Relaxed point defects in MgAl2Si2C4 (P21/c)

Each is one defect in a periodic cell, named by the atoms that it adds and removes. Nearby atoms may have rearranged, and its site needn't be the most stable one. Unless it was free, the lattice is the bulk crystal's, which may come from another functional.

One interstitial Si atom (Al16C32Mg8Si17, charge +4), loosely relaxed in r2SCAN:
73
Lattice="0.0167 6.4846 -5.5582 0.0167 -6.4846 -5.5582 -10.8502 0 0.0134" pbc="T T T"
Mg -10.666 0.311 -9.511
C -6.749 2.289 -8.883
C -1.451 2.54 -8.894
Si -4.57 -0.888 -8.809
C -1.417 -0.922 -8.81
Si -8.693 2.338 -8.769
Al -8.539 -0.787 -8.701
C -6.497 -0.787 -8.746
Al -4.523 2.524 -8.716
C -9.102 -2.548 -7.953
Al -2.165 0.775 -7.985
Al -6.78 -2.544 -7.92
C -4.255 0.748 -7.945
Si -2.097 -2.391 -7.84
C -4.001 -2.312 -7.754
C -9.343 0.849 -7.817
Si -6.212 0.803 -7.842
Mg -10.76 -3.986 -7.427
Mg -10.828 -0.745 -6.882
Mg 0.008 2.443 -6.949
Si -8.691 -5.625 -6.088
C -6.749 -5.559 -6.128
C -6.786 0.936 -6.115
C -1.407 4.149 -6.091
Al -4.517 -5.803 -5.966
Al -8.668 -2.466 -6.011
C -6.597 -2.482 -5.975
C -1.38 -2.529 -5.961
Si -4.675 -2.342 -6.036
Al -3.932 0.719 -6.003
C -1.687 0.703 -5.999
Si -8.689 0.892 -6.047
Al -8.616 3.952 -5.967
C -6.505 3.985 -5.973
Si -4.575 4.111 -6.034
C -1.442 -5.591 -5.828
C -4.249 2.481 -5.163
Al -2.188 2.517 -5.154
Si -6.321 -4.082 -5.113
C -4.455 -4 -5.138
Al -2.623 -3.981 -5.097
C -9.142 -0.719 -5.13
Al -6.809 -0.73 -5.131
C -9.376 2.352 -5.06
Si -6.156 2.356 -5.122
C -9.067 5.748 -5.131
Al -6.878 5.704 -5.116
C -9.435 -4.137 -5.021
Si -0.471 -4.078 -5.013
C -4.01 -0.973 -4.997
Si -2.109 -0.894 -5.003
C -3.987 5.561 -5.015
Si -2.094 5.618 -5.038
Mg -10.797 3.984 -4.25
Mg -0.06 0.851 -4.22
Mg -10.601 -1.975 -3.921
C -6.75 2.292 -3.373
Si -8.641 2.334 -3.33
Si -4.585 -0.895 -3.238
C -6.511 -0.756 -3.194
C -1.443 -0.814 -3.236
Al -8.549 -0.667 -3.185
Al -4.008 2.489 -3.215
C -1.691 2.503 -3.201
C -9.067 -2.491 -2.366
Si -6.203 0.876 -2.372
Al -6.894 -2.48 -2.332
Si -2.09 -2.341 -2.319
C -4.264 0.731 -2.341
C -9.343 0.889 -2.284
C -3.991 -2.343 -2.24
Al -2.188 0.782 -2.249
Mg -10.779 -0.761 -1.341

One interstitial Si atom (Al16C32Mg8Si17, charge +3, atomic moments summing to 0.5 μB), loosely relaxed in r2SCAN:
73
Lattice="0.0167 6.4846 -5.5582 0.0167 -6.4846 -5.5582 -10.8502 0 0.0134" pbc="T T T"
Mg -10.525 -0.188 -9.336
Si -4.543 -0.818 -8.855
C -6.738 2.309 -8.9
C -1.514 2.574 -8.877
C -1.544 -0.912 -8.849
C -6.454 -0.76 -8.759
Si -8.692 2.312 -8.788
Al -4.401 2.55 -8.759
Al -8.4 -0.869 -8.626
C -9.298 -2.514 -7.959
C -4.25 0.784 -7.962
Al -2.153 0.798 -7.992
Al -6.324 -2.547 -7.94
Si -6.201 0.848 -7.853
C -4.129 -2.304 -7.793
Si -2.172 -2.321 -7.839
C -9.296 0.809 -7.804
Mg -0.029 -3.939 -7.156
Mg 0.013 2.433 -6.955
Mg 0.021 -0.799 -6.802
Si -8.691 -5.617 -6.061
C -6.735 -5.53 -6.127
Al -8.647 -2.468 -6.078
C -1.504 -2.313 -6.075
C -6.775 0.947 -6.112
Si -4.602 4.134 -6.057
C -1.418 4.169 -6.107
Al -4.424 -5.736 -5.989
C -6.588 -2.469 -5.988
Si -4.655 -2.299 -5.999
Al -3.973 0.768 -6.022
C -1.696 0.773 -6.009
Si -8.685 0.89 -6.03
Al -8.63 3.95 -5.954
C -6.512 3.991 -5.984
C -1.518 -5.605 -5.884
C -4.367 -3.947 -5.16
Al -2.447 -3.829 -5.21
C -4.266 2.516 -5.17
Al -2.211 2.54 -5.193
Si -6.278 -4.064 -5.119
Si -2.144 -0.834 -5.059
C -9.135 -0.731 -5.133
Al -6.835 -0.723 -5.123
Si -6.178 2.375 -5.109
C -4.012 5.589 -5.057
Si -2.119 5.643 -5.082
C -8.983 5.733 -5.123
Al -6.867 5.723 -5.139
C -9.427 -4.111 -5.035
C -4.051 -0.897 -5.002
C -9.386 2.342 -5.042
Si -0.373 -4.657 -4.629
Mg -0.032 0.817 -4.165
Mg -0.044 3.77 -4.209
Mg -10.689 -2.15 -4.114
C -6.793 2.327 -3.358
C -1.44 -0.806 -3.286
Si -8.688 2.391 -3.263
Si -4.616 -0.863 -3.244
Al -8.612 -0.691 -3.185
C -6.541 -0.743 -3.186
Al -3.928 2.483 -3.241
C -1.756 2.541 -3.195
C -9.098 -2.518 -2.366
C -4.278 0.758 -2.367
Si -6.227 0.896 -2.367
Al -6.916 -2.479 -2.339
C -3.994 -2.306 -2.253
Si -2.092 -2.311 -2.343
Al -2.185 0.781 -2.285
C -9.371 0.901 -2.255
Mg -10.762 -0.791 -1.375

C in place of one Mg atom (Al16C33Mg7Si16, charge +2), loosely relaxed in r2SCAN:
72
Lattice="0.0167 6.4846 -5.5582 0.0167 -6.4846 -5.5582 -10.8502 0 0.0134" pbc="T T T"
Si -8.744 2.359 -9.009
Al -8.622 -0.835 -8.909
C -1.001 -0.465 -8.913
C -6.843 2.239 -8.94
Si -4.587 -0.857 -8.801
C -6.516 -0.768 -8.792
Al -3.957 2.561 -8.74
C -1.741 2.644 -8.657
C -10.748 0.221 -8.582
C -9.068 -2.536 -7.985
C -9.619 0.781 -8.027
Al -6.875 -2.501 -7.933
C -4.255 0.768 -7.92
Si -6.196 0.858 -7.917
C -4.01 -2.3 -7.766
Al -2.138 0.901 -7.845
Si -2.21 -2.649 -7.634
Mg -0.009 -4.157 -6.881
Mg -0.066 2.587 -6.933
Mg -10.811 -0.976 -6.669
C -6.868 0.929 -6.192
Si -8.71 -5.603 -6.073
C -6.786 -5.545 -6.15
Al -8.614 3.942 -6.051
Al -3.981 -5.727 -5.992
C -1.765 -5.706 -6.041
Al -8.607 -2.538 -6.013
C -6.532 -2.51 -5.997
Si -4.632 -2.366 -5.995
C -1.466 -2.378 -5.994
Al -3.948 0.743 -5.975
Si -8.737 0.851 -5.977
C -6.519 3.975 -6.015
Si -4.608 4.148 -6.009
C -1.409 4.17 -6.007
C -1.722 0.738 -5.91
C -9.019 5.695 -5.259
C -9.381 -4.106 -5.156
C -9.147 -0.765 -5.19
Al -6.794 -0.754 -5.165
Si -6.228 2.354 -5.18
C -4.295 2.503 -5.163
Al -6.868 5.731 -5.198
Si -6.204 -4.148 -5.116
C -4.289 -3.981 -5.123
C -9.398 2.341 -5.095
Al -2.225 2.557 -5.054
Si -2.047 5.699 -5.142
Al -2.136 -4.045 -5.043
C -4.071 -0.933 -4.987
Si -2.163 -0.885 -5
C -3.938 5.55 -4.949
Mg -10.759 3.983 -4.175
Mg -0.002 -2.538 -4.112
Mg -0.068 0.817 -4.116
C -6.735 2.288 -3.381
C -1.461 -0.825 -3.265
Si -8.699 2.308 -3.297
Si -4.66 -0.862 -3.242
Al -8.674 -0.782 -3.226
C -6.586 -0.773 -3.216
Al -4.437 2.527 -3.22
C -1.556 2.571 -3.166
C -9.157 -2.601 -2.426
Al -6.829 -2.552 -2.399
C -4.323 0.766 -2.386
Al -2.259 0.799 -2.403
Si -6.253 0.831 -2.321
C -9.376 0.853 -2.311
C -4.066 -2.239 -2.19
Si -2.164 -2.242 -2.238
Mg -10.81 -0.716 -1.342

C in place of one Mg atom (Al16C33Mg7Si16, charge -2), loosely relaxed in r2SCAN:
72
Lattice="0.0167 6.4846 -5.5582 0.0167 -6.4846 -5.5582 -10.8502 0 0.0134" pbc="T T T"
C -1.49 -0.954 -8.797
Si -4.634 -0.899 -8.784
Al -8.707 -0.701 -8.792
C -6.776 2.25 -8.85
Al -3.861 2.48 -8.799
C -6.561 -0.763 -8.725
Si -8.657 2.282 -8.736
C -1.81 2.529 -8.611
C -9.138 -2.533 -7.96
Al -6.812 -2.519 -7.904
C -4.27 0.717 -7.922
Al -2.112 0.71 -7.932
Si -2.183 -2.357 -7.805
C -4.104 -2.346 -7.76
Si -6.173 0.847 -7.841
C -9.362 0.855 -7.752
Mg -0.066 -4.02 -7.27
Mg 0.006 -0.795 -6.994
Mg -0.042 2.412 -7.016
Si -8.633 -5.671 -6.118
C -6.762 -5.605 -6.118
C -1.525 -2.338 -6.071
C -6.778 0.902 -6.084
C -1.847 -5.848 -5.978
Al -8.654 -2.478 -6.015
Si -4.621 -2.444 -5.984
Al -3.939 0.717 -5.995
Si -8.696 0.861 -6.026
Al -8.641 3.936 -6.012
Si -4.633 4.107 -5.998
C -1.448 4.121 -6.021
Al -3.901 -5.719 -5.93
C -6.596 -2.539 -5.947
C -1.734 0.702 -5.928
C -6.546 3.932 -5.946
C -10.51 -4.02 -5.184
C -9.046 5.702 -5.201
Si -6.223 -4.178 -5.059
C -4.38 -4.028 -5.113
C -9.157 -0.755 -5.121
Al -6.765 -0.776 -5.109
Si -6.189 2.321 -5.074
C -4.276 2.47 -5.144
Al -2.172 2.496 -5.12
Al -6.848 5.692 -5.115
C -9.151 -4.228 -5.007
Al -1.574 -4.105 -5.034
C -4.091 -0.962 -4.986
Si -2.161 -0.941 -5.043
C -9.395 2.338 -5.046
C -4.072 5.514 -4.966
Si -2.142 5.578 -4.99
Mg -0.045 0.749 -4.217
Mg -10.801 4.13 -4.205
Mg -10.802 -2.28 -3.939
C -1.501 -0.893 -3.262
Si -8.705 2.328 -3.298
C -6.799 2.268 -3.324
Si -4.639 -0.887 -3.225
Al -8.635 -0.773 -3.177
C -6.566 -0.773 -3.161
Al -3.993 2.477 -3.2
C -1.771 2.486 -3.163
C -9.152 -2.558 -2.379
C -4.305 0.734 -2.363
Al -6.734 -2.551 -2.34
Al -2.242 0.698 -2.341
C -9.4 0.861 -2.287
Si -6.19 0.854 -2.286
C -4.099 -2.307 -2.196
Si -2.173 -2.345 -2.214
Mg -0.034 -0.663 -1.204

C in place of one Mg atom (Al16C33Mg7Si16, charge -4), loosely relaxed in r2SCAN:
72
Lattice="0.0167 6.4846 -5.5582 0.0167 -6.4846 -5.5582 -10.8502 0 0.0134" pbc="T T T"
C -1.836 -1.058 -8.941
Al -9.408 -0.541 -8.9
Si -8.694 2.335 -8.861
C -6.776 2.313 -8.918
Si -4.536 -0.84 -8.813
C -6.404 -0.742 -8.772
C -0.409 -0.583 -8.658
Al -3.854 2.478 -8.748
C -1.71 2.575 -8.731
Al -6.962 -2.367 -7.954
Al -1.754 0.687 -8.044
C -8.999 -2.517 -7.924
C -4.298 0.786 -7.935
Si -6.199 0.859 -7.904
Si -2.193 -2.464 -7.84
C -4.06 -2.358 -7.781
C -9.228 1.032 -7.728
Mg -10.817 2.459 -6.967
Mg -10.802 -3.978 -6.936
Mg -10.735 -0.766 -6.649
C -6.765 -5.516 -6.117
C -1.445 -2.391 -6.066
Al -3.846 0.751 -6.072
C -6.741 0.932 -6.107
Si -4.653 4.146 -6.063
C -1.416 4.112 -6.079
C -1.806 -5.798 -6.03
Al -3.967 -5.726 -6.023
Si -8.688 -5.544 -6.049
Al -8.595 -2.49 -5.98
C -6.521 -2.468 -5.97
Si -4.621 -2.37 -6.039
Si -8.633 0.962 -6.048
Al -8.64 4 -6.004
C -6.548 3.975 -5.99
C -1.691 0.726 -5.943
C -8.981 5.77 -5.27
Si -6.18 2.356 -5.157
C -4.25 2.519 -5.183
C -9.332 -4.067 -5.077
Si -6.176 -4.104 -5.085
Al -2.089 -4.058 -5.117
C -4.258 -3.982 -5.148
C -9.064 -0.683 -5.144
Al -6.831 -0.726 -5.129
Al -2.184 2.519 -5.066
C -4.098 5.554 -5.07
Si -2.218 5.564 -5.134
Al -6.933 5.753 -5.067
C -4.019 -0.931 -5.028
Si -2.109 -0.921 -5.049
C -9.335 2.4 -5.019
Mg -10.809 -2.567 -4.1
Mg -0.022 0.867 -4.099
Mg -0.042 3.98 -4.12
Si -4.623 -0.872 -3.275
C -1.432 -0.871 -3.286
C -6.683 2.333 -3.349
Si -8.664 2.391 -3.264
Al -8.678 -0.72 -3.191
C -6.547 -0.748 -3.185
Al -4.462 2.536 -3.227
C -1.522 2.481 -3.172
C -9.106 -2.491 -2.401
Al -6.886 -2.514 -2.372
C -4.299 0.76 -2.418
Al -2.208 0.779 -2.405
Si -2.112 -2.321 -2.273
C -9.343 0.915 -2.285
Si -6.226 0.856 -2.294
C -4.034 -2.276 -2.239
Mg -10.837 -0.673 -1.201

C in place of one Mg atom (Al16C33Mg7Si16, charge -6), loosely relaxed in r2SCAN:
72
Lattice="0.0167 6.4846 -5.5582 0.0167 -6.4846 -5.5582 -10.8502 0 0.0134" pbc="T T T"
Si -1.994 -0.591 -10.398
C -0.514 -0.477 -9.149
Al -9.427 -0.57 -8.971
Si -8.706 2.326 -8.862
C -6.787 2.298 -8.907
Si -4.464 -0.852 -8.812
C -6.366 -0.749 -8.763
Al -3.803 2.489 -8.765
C -1.835 -1.152 -8.613
C -1.653 2.664 -8.604
Al -2.008 0.73 -8.232
C -9.095 -2.466 -7.957
Al -6.947 -2.379 -7.961
C -4.272 0.793 -7.915
Si -6.169 0.854 -7.89
Si -2.18 -2.564 -7.668
C -4.056 -2.382 -7.748
C -9.294 0.99 -7.749
Mg -0.044 2.421 -7.012
Mg -0.061 -4.146 -6.859
Mg -0.088 -0.761 -6.929
C -1.663 -5.721 -6.196
Si -8.664 -5.523 -6.07
C -6.763 -5.495 -6.134
Al -3.819 0.726 -6.063
Si -8.674 0.954 -6.062
C -6.768 0.958 -6.103
Al -3.821 -5.714 -5.959
Al -8.672 -2.457 -6.008
C -6.56 -2.463 -5.969
C -1.41 -2.493 -5.955
Si -4.643 -2.373 -6.029
C -1.675 0.695 -5.995
Al -8.646 4.004 -6
C -6.523 3.988 -5.981
Si -4.594 4.176 -6.037
C -1.407 4.183 -6.004
C -8.927 5.795 -5.293
C -9.107 -0.671 -5.153
C -4.246 2.498 -5.19
Al -2.177 2.541 -5.174
C -9.334 -4.063 -5.081
Si -6.173 -4.106 -5.081
C -4.275 -3.96 -5.138
Si -2.099 -0.977 -5.056
Al -6.865 -0.714 -5.131
Si -6.164 2.373 -5.113
Al -6.88 5.769 -5.076
C -4.017 -0.941 -5.018
C -9.39 2.404 -5.04
C -4.007 5.573 -5.043
Al -2.02 -4.241 -4.949
Mg -0.045 0.791 -4.175
Mg 0.006 -2.548 -4.102
Mg -0.162 3.924 -4.146
C -6.786 2.336 -3.35
Si -4.626 -0.871 -3.258
C -1.419 -0.883 -3.319
Si -8.718 2.398 -3.284
Al -8.688 -0.713 -3.189
C -6.549 -0.727 -3.187
C -1.735 2.432 -3.227
Al -3.992 2.493 -3.246
Al -2.19 0.695 -2.466
C -9.078 -2.497 -2.407
Al -6.881 -2.507 -2.364
C -4.289 0.753 -2.394
C -9.377 0.927 -2.289
Si -6.189 0.914 -2.308
C -4.019 -2.266 -2.23
Si -2.085 -2.258 -2.191
Mg -0.009 -0.66 -1.112

C in place of one Mg atom (Al16C33Mg7Si16, charge +3, atomic moments summing to 0.5 μB), loosely relaxed in r2SCAN:
72
Lattice="0.0167 6.4846 -5.5582 0.0167 -6.4846 -5.5582 -10.8502 0 0.0134" pbc="T T T"
Si -8.735 2.348 -8.953
Al -8.623 -0.843 -8.908
C -0.988 -0.437 -8.937
C -6.845 2.243 -8.942
Si -4.576 -0.854 -8.803
C -6.514 -0.771 -8.793
Al -3.962 2.559 -8.737
C -1.736 2.651 -8.651
C -10.749 0.232 -8.595
C -9.071 -2.544 -7.99
C -9.616 0.775 -8.034
Al -6.865 -2.504 -7.937
C -4.258 0.768 -7.918
Si -6.2 0.851 -7.915
C -4.011 -2.301 -7.758
Al -2.135 0.902 -7.846
Si -2.224 -2.677 -7.62
Mg 0.009 -4.141 -6.939
Mg -0.077 2.579 -6.917
Mg 0.02 -0.957 -6.693
C -6.877 0.93 -6.194
Si -8.725 -5.669 -6.098
C -6.788 -5.536 -6.147
Al -8.615 3.924 -6.055
Al -3.992 -5.72 -5.982
C -1.747 -5.696 -6.036
Al -8.614 -2.498 -6.038
C -6.547 -2.507 -5.993
Si -4.638 -2.365 -5.992
C -1.457 -2.385 -5.992
Al -3.943 0.744 -5.974
Si -8.74 0.849 -5.969
C -6.521 3.976 -6.019
Si -4.607 4.145 -6.006
C -1.41 4.171 -6.007
C -1.727 0.74 -5.91
C -9.017 5.672 -5.262
C -9.302 -4.135 -5.15
C -9.168 -0.764 -5.191
Al -6.777 -0.747 -5.166
Si -6.223 2.355 -5.19
C -4.296 2.502 -5.159
Al -6.865 5.723 -5.194
Si -6.202 -4.136 -5.11
C -4.289 -3.977 -5.119
C -9.395 2.333 -5.088
Si -2.039 5.699 -5.146
Al -2.129 -4.039 -5.032
C -4.076 -0.934 -4.983
Si -2.169 -0.879 -4.995
Al -2.231 2.561 -5.043
C -3.933 5.554 -4.955
Mg -10.759 3.977 -4.176
Mg -0.02 -2.475 -4.074
Mg -0.076 0.819 -4.122
C -6.724 2.289 -3.387
C -1.473 -0.815 -3.259
Si -8.689 2.303 -3.298
Si -4.658 -0.864 -3.235
Al -8.668 -0.787 -3.236
C -6.586 -0.771 -3.217
Al -4.462 2.53 -3.22
C -1.546 2.575 -3.159
C -9.174 -2.597 -2.43
Al -6.816 -2.546 -2.399
C -4.33 0.769 -2.379
Al -2.261 0.808 -2.403
C -9.375 0.841 -2.317
Si -6.259 0.83 -2.329
C -4.07 -2.242 -2.186
Si -2.173 -2.238 -2.234
Mg -10.811 -0.752 -1.367

C in place of one Mg atom (Al16C33Mg7Si16, charge +1, atomic moments summing to 0.6 μB), loosely relaxed in r2SCAN:
72
Lattice="0.0167 6.4846 -5.5582 0.0167 -6.4846 -5.5582 -10.8502 0 0.0134" pbc="T T T"
Si -8.763 2.317 -9.006
Al -8.649 -0.825 -8.914
C -6.849 2.235 -8.949
Si -4.59 -0.855 -8.804
C -6.525 -0.763 -8.796
C -1.107 -0.621 -8.832
Al -3.943 2.558 -8.742
C -1.75 2.629 -8.656
C -10.81 0.153 -8.582
C -9.062 -2.538 -7.991
C -9.662 0.754 -8.011
Al -6.879 -2.498 -7.942
C -4.262 0.772 -7.917
Si -6.201 0.862 -7.917
C -3.98 -2.272 -7.768
Al -2.141 0.878 -7.845
Si -2.108 -2.459 -7.709
Mg -0.031 -4.141 -6.877
Mg -0.069 2.571 -6.943
Mg -10.805 -0.953 -6.649
C -6.791 -5.543 -6.154
C -6.874 0.931 -6.192
Si -8.714 -5.601 -6.08
Al -8.621 3.933 -6.051
Al -3.95 -5.728 -5.993
C -1.761 -5.702 -6.036
Al -8.609 -2.541 -6.018
C -6.525 -2.505 -6.004
Si -4.614 -2.363 -6.01
C -1.451 -2.372 -5.978
Al -3.935 0.745 -5.97
Si -8.763 0.844 -6.009
C -6.521 3.972 -6.019
Si -4.608 4.15 -6.009
C -1.41 4.171 -6.018
C -1.725 0.746 -5.904
C -9.022 5.693 -5.271
C -9.382 -4.109 -5.161
C -9.138 -0.774 -5.176
Al -6.815 -0.752 -5.164
Si -6.223 2.352 -5.175
C -4.291 2.506 -5.159
Al -6.878 5.73 -5.201
Si -6.198 -4.145 -5.121
C -4.285 -3.981 -5.127
Al -2.125 -4.028 -5.053
C -9.398 2.338 -5.088
Al -2.211 2.564 -5.053
Si -2.026 5.703 -5.105
C -4.062 -0.934 -4.985
Si -2.151 -0.886 -4.994
C -3.941 5.552 -4.954
Mg -10.767 3.96 -4.182
Mg 0.007 -2.536 -4.121
Mg -0.069 0.828 -4.11
C -6.737 2.289 -3.384
C -1.458 -0.823 -3.257
Si -8.698 2.305 -3.302
Si -4.654 -0.862 -3.242
Al -8.678 -0.788 -3.222
C -6.582 -0.771 -3.213
Al -4.362 2.546 -3.207
C -1.563 2.59 -3.166
C -9.154 -2.616 -2.426
Al -6.845 -2.559 -2.405
C -4.318 0.771 -2.386
Al -2.245 0.821 -2.399
Si -6.243 0.841 -2.323
C -9.382 0.852 -2.312
C -4.063 -2.241 -2.191
Si -2.157 -2.246 -2.231
Mg -10.825 -0.711 -1.333

C in place of one Mg atom (Al16C33Mg7Si16, charge -1, atomic moments summing to 0.6 μB), loosely relaxed in r2SCAN:
72
Lattice="0.0167 6.4846 -5.5582 0.0167 -6.4846 -5.5582 -10.8502 0 0.0134" pbc="T T T"
C -6.795 2.253 -8.86
C -1.485 -0.954 -8.801
Si -4.626 -0.891 -8.786
Al -8.698 -0.708 -8.785
Al -3.866 2.484 -8.797
C -6.557 -0.765 -8.724
Si -8.665 2.284 -8.694
C -1.786 2.537 -8.626
C -9.154 -2.538 -7.942
Al -6.774 -2.524 -7.905
C -4.27 0.728 -7.926
Al -2.103 0.709 -7.939
Si -2.177 -2.359 -7.813
C -4.099 -2.34 -7.759
Si -6.178 0.846 -7.843
C -9.363 0.85 -7.748
Mg -0.067 -3.992 -7.254
Mg 0.007 -0.786 -7.003
Mg -0.043 2.418 -6.997
Si -8.646 -5.715 -6.122
C -6.785 -5.588 -6.113
C -1.495 -2.358 -6.068
C -6.779 0.903 -6.085
C -1.835 -5.849 -5.993
Al -8.629 -2.443 -6.023
Si -4.617 -2.439 -5.987
Al -3.938 0.719 -5.998
Si -8.696 0.861 -6.019
Al -8.632 3.928 -6.012
Si -4.626 4.104 -5.996
C -1.448 4.117 -6.03
Al -3.905 -5.728 -5.942
C -6.592 -2.536 -5.943
C -1.731 0.701 -5.936
C -6.542 3.933 -5.949
C -9.05 5.689 -5.195
Si -6.216 -4.174 -5.058
C -10.547 -4.13 -5.086
C -4.362 -4.028 -5.118
C -9.169 -0.756 -5.115
Al -6.732 -0.768 -5.105
Si -6.187 2.322 -5.075
C -4.275 2.469 -5.144
Al -2.174 2.497 -5.12
Al -6.835 5.693 -5.113
C -9.209 -4.223 -5.009
Al -1.676 -4.113 -5.044
C -4.085 -0.964 -4.988
Si -2.156 -0.937 -5.048
C -9.393 2.337 -5.038
C -4.067 5.519 -4.971
Si -2.134 5.575 -4.995
Mg -0.047 0.766 -4.211
Mg -10.793 4.135 -4.213
Mg -10.806 -2.246 -3.977
C -1.501 -0.885 -3.268
Si -8.707 2.331 -3.288
C -6.802 2.27 -3.326
Si -4.634 -0.883 -3.223
Al -8.632 -0.774 -3.179
C -6.564 -0.768 -3.158
Al -3.994 2.48 -3.201
C -1.768 2.488 -3.164
C -9.167 -2.555 -2.38
C -4.31 0.737 -2.362
Al -2.241 0.706 -2.353
Al -6.708 -2.546 -2.341
C -9.409 0.86 -2.276
Si -6.196 0.86 -2.288
C -4.097 -2.309 -2.198
Si -2.169 -2.336 -2.222
Mg -0.039 -0.696 -1.241

C in place of one Mg atom (Al16C33Mg7Si16, charge -3, atomic moments summing to 0.5 μB), relaxed in r2SCAN:
72
Lattice="0.0167 6.4846 -5.5582 0.0167 -6.4846 -5.5582 -10.8502 0 0.0134" pbc="T T T"
Si -4.642 -0.907 -8.791
C -1.496 -0.949 -8.813
Al -8.712 -0.704 -8.796
C -6.76 2.245 -8.832
Al -3.852 2.481 -8.827
C -6.567 -0.765 -8.718
Si -8.646 2.234 -8.738
C -1.788 2.53 -8.63
C -9.117 -2.534 -7.967
Al -6.887 -2.516 -7.881
C -4.261 0.713 -7.929
Al -2.113 0.713 -7.941
C -4.116 -2.347 -7.775
Si -2.206 -2.342 -7.807
Si -6.165 0.846 -7.835
C -9.37 0.831 -7.73
Mg -0.057 -3.956 -7.273
Mg -0.013 -0.805 -6.987
Mg -0.035 2.403 -7.032
Si -8.636 -5.702 -6.071
C -6.762 -5.629 -6.113
C -1.583 -2.314 -6.096
C -6.775 0.892 -6.077
C -1.832 -5.83 -5.977
Al -8.771 -2.561 -5.96
Si -4.637 -2.439 -5.993
Al -3.941 0.714 -5.997
Si -8.697 0.851 -6.017
Al -8.64 3.907 -6.004
Si -4.629 4.104 -6.011
C -1.445 4.122 -6.031
Al -3.892 -5.699 -5.93
C -6.6 -2.537 -5.949
C -1.733 0.717 -5.935
C -6.541 3.923 -5.945
C -10.389 -3.813 -5.243
C -9.065 5.649 -5.198
Si -6.255 -4.17 -5.063
C -4.408 -4.027 -5.121
Si -2.174 -0.94 -5.061
C -9.13 -0.751 -5.096
Al -6.852 -0.803 -5.111
Si -6.189 2.313 -5.068
C -4.277 2.469 -5.15
Al -2.172 2.503 -5.122
Al -6.836 5.677 -5.108
C -9.069 -4.312 -4.963
Al -1.438 -4.091 -5.042
C -4.092 -0.958 -4.989
C -9.396 2.319 -5.036
C -4.075 5.52 -4.979
Si -2.142 5.587 -5.002
Mg -0.057 0.764 -4.209
Mg -10.789 4.149 -4.219
Mg -10.772 -2.215 -3.947
C -1.499 -0.879 -3.27
Si -8.709 2.315 -3.286
C -6.803 2.262 -3.315
Si -4.645 -0.892 -3.234
Al -8.633 -0.767 -3.15
C -6.567 -0.78 -3.159
Al -4.002 2.478 -3.203
C -1.774 2.495 -3.167
C -9.119 -2.579 -2.376
C -4.304 0.732 -2.366
Al -6.783 -2.557 -2.338
Al -2.239 0.711 -2.34
Si -6.191 0.845 -2.278
C -9.401 0.857 -2.259
C -4.081 -2.31 -2.206
Si -2.161 -2.342 -2.23
Mg -0.04 -0.643 -1.198

C in place of one Al atom (Al15C33Mg8Si16, charge +1), loosely relaxed in r2SCAN:
72
Lattice="0.0167 6.4846 -5.5582 0.0167 -6.4846 -5.5582 -10.8502 0 0.0134" pbc="T T T"
Mg -0.119 0.904 -9.671
C -6.785 2.334 -8.859
Si -4.606 -0.877 -8.822
C -1.403 -0.874 -8.829
Al -8.631 -0.808 -8.816
C -6.544 -0.734 -8.774
Si -8.676 2.303 -8.77
Al -3.992 2.512 -8.748
C -1.66 2.505 -8.737
C -9.14 -2.5 -7.916
Al -6.745 -2.491 -7.901
C -4.266 0.742 -7.922
Al -2.185 0.721 -7.888
C -9.378 0.833 -7.865
Si -6.189 0.879 -7.87
C -4.039 -2.297 -7.767
Si -2.109 -2.338 -7.829
C -9.068 3.986 -7.611
Mg -0.04 -4.027 -6.984
Mg -10.787 -0.794 -6.95
Mg -0.094 2.406 -6.95
Si -8.696 -5.612 -6.139
C -6.809 -5.562 -6.096
C -1.44 -2.365 -6.058
Si -8.653 0.949 -6.122
C -6.759 0.949 -6.111
C -9.074 4.001 -6.072
C -1.42 4.113 -6.052
Al -3.994 -5.768 -5.968
C -1.671 -5.759 -5.954
Al -8.635 -2.499 -5.978
Si -4.62 -2.367 -6.006
Al -4.024 0.727 -5.967
C -6.333 3.992 -5.955
Si -4.522 4.11 -6.014
C -6.551 -2.493 -5.946
C -1.644 0.718 -5.946
C -9.221 2.691 -5.281
C -9.068 5.407 -5.346
Al -6.848 5.637 -5.193
Si -6.224 -4.124 -5.067
C -4.293 -4.001 -5.139
Al -2.202 -3.981 -5.138
C -9.119 -0.667 -5.109
Al -6.837 -0.726 -5.099
Si -6.164 2.409 -5.106
C -4.216 2.469 -5.132
Al -2.172 2.49 -5.113
C -9.389 -4.154 -4.997
C -4.032 -0.952 -4.977
Si -2.12 -0.901 -5.049
C -3.97 5.535 -4.977
Si -2.096 5.586 -5.04
Mg -0.036 -2.472 -4.224
Mg 0.011 4.056 -4.173
Mg -0.058 0.713 -4.14
C -1.418 -0.89 -3.277
C -6.778 2.309 -3.347
Si -8.672 2.46 -3.323
Si -4.625 -0.895 -3.219
C -6.558 -0.763 -3.151
Al -3.997 2.5 -3.199
C -1.68 2.518 -3.166
Al -8.633 -0.708 -3.137
C -4.29 0.744 -2.355
Si -2.106 -2.35 -2.268
Al -2.191 0.735 -2.342
Si -6.213 0.877 -2.301
C -9.408 0.952 -2.345
Al -6.854 -2.501 -2.21
C -3.979 -2.295 -2.216
Mg -0.032 -0.774 -1.392
